Relaxed crystal structures

Bi7Ru16SbO48 (P-31m), relaxed in r2SCAN:
{"group": "P-31m", "cell": {"a": 10.306, "c": 9.742}, "sites": [["Bi", "1a", 0, 0, 0], ["Bi", "3f", 0.5, 0, 0], ["Bi", "3g", 0.5, 0, 0.5], ["Ru", "4h", "1/3", "2/3", 0.2496], ["Ru", "12l", 0.1595, 0.3261, 0.256], ["Sb", "1b", 0, 0, 0.5], ["O", "6k", 0.1656, 0, 0.3793], ["O", "6k", 0.1761, 0, 0.8524], ["O", "6k", 0.3125, 0, 0.1349], ["O", "6k", 0.3191, 0, 0.6387], ["O", "12l", 0.1822, 0.4983, 0.3594], ["O", "12l", 0.1861, 0.4972, 0.8566]]}

Bi7Ru16NbO48 (P-31m), relaxed in r2SCAN:
{"group": "P-31m", "cell": {"a": 10.33, "c": 9.667}, "sites": [["Bi", "1a", 0, 0, 0], ["Bi", "3f", 0.5, 0, 0], ["Bi", "3g", 0.5, 0, 0.5], ["Ru", "4h", "1/3", "2/3", 0.2513], ["Ru", "12l", 0.1605, 0.3261, 0.2556], ["Nb", "1b", 0, 0, 0.5], ["O", "6k", 0.1608, 0, 0.3793], ["O", "6k", 0.178, 0, 0.8549], ["O", "6k", 0.3131, 0, 0.1369], ["O", "6k", 0.3177, 0, 0.6388], ["O", "12l", 0.1822, 0.4981, 0.3608], ["O", "12l", 0.1862, 0.4981, 0.8562]]}

Bi7TiRu16O48 (P-31m), relaxed in r2SCAN:
{"group": "P-31m", "cell": {"a": 10.319, "c": 9.638}, "sites": [["Bi", "1a", 0, 0, 0], ["Bi", "3f", 0.5, 0, 0], ["Bi", "3g", 0.5, 0, 0.5], ["Ti", "1b", 0, 0, 0.5], ["Ru", "4h", "1/3", "2/3", 0.2512], ["Ru", "12l", 0.1594, 0.3249, 0.2578], ["O", "6k", 0.1608, 0, 0.3781], ["O", "6k", 0.1785, 0, 0.8552], ["O", "6k", 0.3129, 0, 0.1376], ["O", "6k", 0.3168, 0, 0.6361], ["O", "12l", 0.1822, 0.4975, 0.3617], ["O", "12l", 0.1855, 0.4974, 0.8552]]}

Bi7CrRu16O48 (P-31m), relaxed in r2SCAN:
{"group": "P-31m", "cell": {"a": 10.309, "c": 9.655}, "sites": [["Bi", "1a", 0, 0, 0], ["Bi", "3f", 0.5, 0, 0], ["Bi", "3g", 0.5, 0, 0.5], ["Cr", "1b", 0, 0, 0.5], ["Ru", "4h", "1/3", "2/3", 0.251], ["Ru", "12l", 0.1582, 0.3238, 0.259], ["O", "6k", 0.1614, 0, 0.376], ["O", "6k", 0.1778, 0, 0.8541], ["O", "6k", 0.3133, 0, 0.1374], ["O", "6k", 0.3168, 0, 0.6343], ["O", "12l", 0.1824, 0.4972, 0.3618], ["O", "12l", 0.1849, 0.4971, 0.8543]]}

Bi7GeRu16O48 (P-31m), relaxed in r2SCAN:
{"group": "P-31m", "cell": {"a": 10.285, "c": 9.662}, "sites": [["Bi", "1a", 0, 0, 0], ["Bi", "3f", 0.5, 0, 0], ["Bi", "3g", 0.5, 0, 0.5], ["Ge", "1b", 0, 0, 0.5], ["Ru", "4h", "1/3", "2/3", 0.2513], ["Ru", "12l", 0.1575, 0.3233, 0.2599], ["O", "6k", 0.158, 0, 0.3816], ["O", "6k", 0.1761, 0, 0.852], ["O", "6k", 0.3119, 0, 0.1363], ["O", "6k", 0.318, 0, 0.6343], ["O", "12l", 0.1822, 0.4972, 0.3621], ["O", "12l", 0.1855, 0.4961, 0.8543]]}

BiRu2O6 (P-31m), relaxed in HSE06:
{"group": "P-31m", "cell": {"a": 5.158, "c": 4.956}, "sites": [["Bi", "1a", 0, 0, 0], ["Ru", "2d", "1/3", "2/3", 0.5], ["O", "6k", 0.3661, 0, 0.2845]]}

Bi7SnRu16O48 (Cm), relaxed in r2SCAN:
{"group": "Cm", "cell": {"a": 10.325, "b": 17.901, "c": 9.73, "beta": 90.17}, "sites": [["Bi", "2a", 0, 0, 0], ["Bi", "2a", 0.0069, 0, 0.4907], ["Bi", "2a", 0.5029, 0, 0.4962], ["Bi", "4b", 0.2587, 0.2497, 0.4917], ["Bi", "4b", 0.2604, 0.2492, 0.9946], ["Sn", "2a", 0.5045, 0, 0.992], ["Ru", "4b", 0.0062, 0.1652, 0.7453], ["Ru", "4b", 0.0064, 0.1671, 0.2456], ["Ru", "4b", 0.0098, 0.3339, 0.7503], ["Ru", "4b", 0.0112, 0.3376, 0.2394], ["Ru", "4b", 0.2476, 0.4163, 0.242], ["Ru", "4b", 0.2529, 0.4219, 0.7481], ["Ru", "4b", 0.2579, 0.0824, 0.7528], ["Ru", "4b", 0.2603, 0.0801, 0.238], ["O", "2a", 0.1828, 0, 0.8557], ["O", "2a", 0.196, 0, 0.3585], ["O", "2a", 0.3199, 0, 0.6387], ["O", "2a", 0.3377, 0, 0.1196], ["O", "2a", 0.6735, 0, 0.871], ["O", "2a", 0.6791, 0, 0.3482], ["O", "2a", 0.8203, 0, 0.6253], ["O", "2a", 0.8211, 0, 0.1356], ["O", "4b", 0.0726, 0.2493, 0.6413], ["O", "4b", 0.0739, 0.2514, 0.138], ["O", "4b", 0.0876, 0.4159, 0.1184], ["O", "4b", 0.0981, 0.4109, 0.6395], ["O", "4b", 0.0987, 0.0918, 0.1373], ["O", "4b", 0.0997, 0.0927, 0.6354], ["O", "4b", 0.1643, 0.1558, 0.8621], ["O", "4b", 0.1654, 0.1563, 0.3514], ["O", "4b", 0.1652, 0.3421, 0.3622], ["O", "4b", 0.1656, 0.3423, 0.8578], ["O", "4b", 0.3465, 0.342, 0.1368], ["O", "4b", 0.3475, 0.343, 0.6411], ["O", "4b", 0.3476, 0.1595, 0.1329], ["O", "4b", 0.351, 0.1577, 0.6458], ["O", "4b", 0.4113, 0.4067, 0.3523], ["O", "4b", 0.4133, 0.4115, 0.8534], ["O", "4b", 0.4199, 0.0836, 0.8639], ["O", "4b", 0.4197, 0.0898, 0.3513], ["O", "4b", 0.444, 0.2486, 0.353], ["O", "4b", 0.4438, 0.2513, 0.8595]]}

Bi7Ru16VO48 (P-31m), relaxed in r2SCAN:
{"group": "P-31m", "cell": {"a": 10.307, "c": 9.641}, "sites": [["Bi", "1a", 0, 0, 0], ["Bi", "3f", 0.5, 0, 0], ["Bi", "3g", 0.5, 0, 0.5], ["Ru", "4h", "1/3", "2/3", 0.2511], ["Ru", "12l", 0.158, 0.3237, 0.2588], ["V", "1b", 0, 0, 0.5], ["O", "6k", 0.1595, 0, 0.3785], ["O", "6k", 0.1771, 0, 0.8536], ["O", "6k", 0.3129, 0, 0.1368], ["O", "6k", 0.3168, 0, 0.6344], ["O", "12l", 0.1821, 0.4972, 0.3617], ["O", "12l", 0.1852, 0.4969, 0.8545]]}

Bi7Ru16TaO48 (P-31m), relaxed in r2SCAN:
{"group": "P-31m", "cell": {"a": 10.33, "c": 9.664}, "sites": [["Bi", "1a", 0, 0, 0], ["Bi", "3f", 0.5, 0, 0], ["Bi", "3g", 0.5, 0, 0.5], ["Ru", "4h", "1/3", "2/3", 0.2514], ["Ru", "12l", 0.1606, 0.3262, 0.2556], ["Ta", "1b", 0, 0, 0.5], ["O", "6k", 0.1601, 0, 0.3798], ["O", "6k", 0.178, 0, 0.855], ["O", "6k", 0.3132, 0, 0.1371], ["O", "6k", 0.3179, 0, 0.6389], ["O", "12l", 0.1823, 0.4981, 0.3609], ["O", "12l", 0.1863, 0.498, 0.8563]]}

Bi7Ru16AsO48 (Cm), relaxed in r2SCAN:
{"group": "Cm", "cell": {"a": 10.367, "b": 17.943, "c": 9.803, "beta": 90.1}, "sites": [["Bi", "2a", 0, 0, 0], ["Bi", "2a", 0.0057, 0, 0.5018], ["Bi", "2a", 0.5029, 0, 0.0074], ["Bi", "4b", 0.2508, 0.2503, 0.5011], ["Bi", "4b", 0.2519, 0.2493, 0.9982], ["Ru", "4b", 0.0015, 0.167, 0.2469], ["Ru", "4b", 0.0018, 0.3349, 0.253], ["Ru", "4b", 0.0034, 0.167, 0.7483], ["Ru", "4b", 0.2496, 0.4165, 0.7515], ["Ru", "4b", 0.2517, 0.0822, 0.2544], ["Ru", "4b", 0.2536, 0.4172, 0.254], ["Ru", "4b", 0.2587, 0.0828, 0.7518], ["Ru", "4b", 0.499, 0.1632, 0.7525], ["As", "2a", 0.5053, 0, 0.55], ["O", "2a", 0.1852, 0, 0.6455], ["O", "2a", 0.1868, 0, 0.1395], ["O", "2a", 0.3159, 0, 0.3578], ["O", "2a", 0.323, 0, 0.8631], ["O", "2a", 0.6593, 0, 0.6418], ["O", "2a", 0.6886, 0, 0.1426], ["O", "2a", 0.8136, 0, 0.8631], ["O", "2a", 0.821, 0, 0.3644], ["O", "4b", 0.0644, 0.2499, 0.3596], ["O", "4b", 0.0639, 0.2501, 0.8579], ["O", "4b", 0.0913, 0.4074, 0.8643], ["O", "4b", 0.093, 0.0908, 0.3582], ["O", "4b", 0.0976, 0.095, 0.8561], ["O", "4b", 0.0993, 0.404, 0.357], ["O", "4b", 0.1604, 0.1601, 0.1435], ["O", "4b", 0.1602, 0.342, 0.1471], ["O", "4b", 0.1626, 0.3399, 0.6463], ["O", "4b", 0.165, 0.1588, 0.6424], ["O", "4b", 0.3432, 0.1567, 0.3643], ["O", "4b", 0.3439, 0.1574, 0.8691], ["O", "4b", 0.3478, 0.3431, 0.3618], ["O", "4b", 0.349, 0.3439, 0.8582], ["O", "4b", 0.4092, 0.4081, 0.6427], ["O", "4b", 0.4122, 0.0917, 0.1422], ["O", "4b", 0.4124, 0.4106, 0.1397], ["O", "4b", 0.4239, 0.0787, 0.6361], ["O", "4b", 0.4318, 0.2489, 0.1435], ["O", "4b", 0.4334, 0.2472, 0.6432]]}
